Relaxed structures from a DFT study of the reaction La* + SiBr4(g) → [1 Si in La's place, with 1 Br adsorbed]* + LaBr3(g) at a top La atom (originally bonded to 6 O) on bare hexagonal La2O3(0001)

They can include metastable forms and reference structures, such as a clean host or a free molecule. Learned potentials proposed many of the starting structures, and made any amorphous part.

A slab (1 Br, 35 La, 54 O and 1 Si atoms), relaxed in r2SCAN+rVV10 with the first 45 atoms held:
91
Lattice="11.7859 0 0 -5.893 10.2069 0 0 0 30" pbc="T T F"
O 1.963 1.134 6
O 5.891 1.134 6
O 9.82 1.134 6
O -0.001 4.536 6
O 3.927 4.536 6
O 7.856 4.536 6
O -1.966 7.938 6
O 1.963 7.938 6
O 5.891 7.938 6
La -0.001 2.267 6.603
La 3.928 2.267 6.603
La 7.856 2.267 6.603
La -1.965 5.67 6.603
La 1.963 5.67 6.603
La 5.892 5.67 6.603
La -3.93 9.072 6.603
La -0.001 9.072 6.603
La 3.928 9.072 6.603
O 3.926 0 8.106
O 7.855 0 8.106
O 11.784 0 8.106
O 1.962 3.402 8.106
O 5.891 3.402 8.106
O 9.819 3.402 8.106
O -0.002 6.805 8.106
O 3.926 6.805 8.106
O 7.855 6.805 8.106
La 1.96 1.131 9.585
La 5.888 1.131 9.585
La 9.817 1.131 9.585
La -0.005 4.533 9.585
La 3.924 4.533 9.585
La 7.853 4.533 9.585
La -1.969 7.936 9.585
La 1.96 7.936 9.585
La 5.888 7.936 9.585
O -0.004 2.265 10.241
O 3.924 2.265 10.241
O 7.853 2.265 10.241
O -1.968 5.668 10.241
O 1.96 5.668 10.241
O 5.889 5.668 10.241
O -3.933 9.07 10.241
O -0.004 9.07 10.241
O 3.924 9.07 10.241
O 1.921 7.913 11.845
O 5.856 1.128 12.023
O 9.83 1.114 12.044
O 3.905 4.507 12.023
O 7.918 4.571 12.024
O 5.881 7.956 12.044
O 1.924 1.11 12.117
O 0.02 4.548 12.087
O -1.944 7.95 12.087
La -0.034 2.273 12.685
La 3.919 2.263 12.716
La 7.848 2.293 12.662
La 5.91 5.649 12.662
La -1.957 5.674 12.679
La 2.024 5.722 12.728
La -3.94 9.04 12.684
La 0.076 9.098 12.728
La 3.848 9.025 12.771
O 4.391 6.442 14.25
O 7.772 0.583 14.251
O 1.967 3.422 14.26
O 5.883 3.396 14.296
O 9.838 3.371 14.272
O -0.139 6.725 14.276
O 7.838 6.835 14.272
O 2.125 8.033 14.333
O 5.568 10.021 14.34
O -1.944 10.201 14.262
Si 1.057 7.414 15.331
La 5.98 1.137 15.723
La 2.013 1.163 15.718
La 9.728 1.2 15.698
La -0.135 4.431 15.714
La 3.974 4.613 15.724
La 5.904 7.825 15.696
La -2.122 7.874 15.715
La 7.786 4.495 15.795
O 1.618 6.062 16.081
O 0.166 8.575 16.083
O -0.011 2.234 16.287
O 3.944 2.279 16.31
O -2.034 5.631 16.35
O -3.964 9.081 16.286
O 7.821 2.31 16.516
O 5.909 5.618 16.515
Br 3.896 9.053 17.609

A slab (1 Br, 35 La, 54 O and 1 Si atoms), relaxed in r2SCAN+rVV10 with the first 45 atoms held:
91
Lattice="11.7859 0 0 -5.893 10.2069 0 0 0 30" pbc="T T F"
O 1.963 1.134 6
O 5.891 1.134 6
O 9.82 1.134 6
O -0.001 4.536 6
O 3.927 4.536 6
O 7.856 4.536 6
O -1.966 7.938 6
O 1.963 7.938 6
O 5.891 7.938 6
La -0.001 2.267 6.603
La 3.928 2.267 6.603
La 7.856 2.267 6.603
La -1.965 5.67 6.603
La 1.963 5.67 6.603
La 5.892 5.67 6.603
La -3.93 9.072 6.603
La -0.001 9.072 6.603
La 3.928 9.072 6.603
O 3.926 0 8.106
O 7.855 0 8.106
O 11.784 0 8.106
O 1.962 3.402 8.106
O 5.891 3.402 8.106
O 9.819 3.402 8.106
O -0.002 6.805 8.106
O 3.926 6.805 8.106
O 7.855 6.805 8.106
La 1.96 1.131 9.585
La 5.888 1.131 9.585
La 9.817 1.131 9.585
La -0.005 4.533 9.585
La 3.924 4.533 9.585
La 7.853 4.533 9.585
La -1.969 7.936 9.585
La 1.96 7.936 9.585
La 5.888 7.936 9.585
O -0.004 2.265 10.241
O 3.924 2.265 10.241
O 7.853 2.265 10.241
O -1.968 5.668 10.241
O 1.96 5.668 10.241
O 5.889 5.668 10.241
O -3.933 9.07 10.241
O -0.004 9.07 10.241
O 3.924 9.07 10.241
O 5.761 1.148 11.994
O 3.924 4.47 12
O 7.92 4.608 11.957
O 5.887 7.942 11.979
O 2.01 7.979 11.968
O 9.864 1.059 12.12
O -0.038 4.571 12.15
O -1.94 7.864 12.093
O 1.935 1.171 12.398
La 7.79 2.308 12.619
La -2.025 5.627 12.734
La 5.9 5.637 12.655
La 2.039 5.723 12.716
La -3.944 9.006 12.714
La 3.952 8.99 12.736
La 0.042 9.104 12.69
La -0.096 2.32 12.803
La 3.962 2.319 12.815
O 7.533 0.476 14.129
O 9.496 3.193 14.107
O 6.143 3.548 14.153
O 4.249 6.428 14.167
O 7.676 6.907 14.247
O 1.917 3.907 14.349
O 0.67 7.232 14.333
O -1.848 9.81 14.321
O 5.807 9.808 14.315
La 9.573 1.052 15.453
O 3.997 2.204 15.508
O 2.945 8.662 15.492
O -0.111 2.175 15.644
La 5.917 7.778 15.65
La 1.922 1.043 15.677
La 5.996 1.002 15.738
La 7.834 4.414 15.656
O -1.802 5.66 15.695
Si 1.559 7.775 15.686
La 3.924 4.662 15.772
La -1.951 7.983 15.754
La 0.245 4.546 15.858
O 1.894 6.306 16.38
O 0.36 8.74 16.372
O -3.914 9.051 16.423
O 7.88 2.195 16.479
O 5.952 5.588 16.465
Br 2.055 3.207 18.028

A molecule (3 Br and 1 La atoms), relaxed in r2SCAN+rVV10:
4
pbc="F F F"
La -0.153 0.073 0.342
Br -2.408 -0.357 -1.132
Br 1.37 -2.113 0.926
Br 1.191 2.397 -0.136
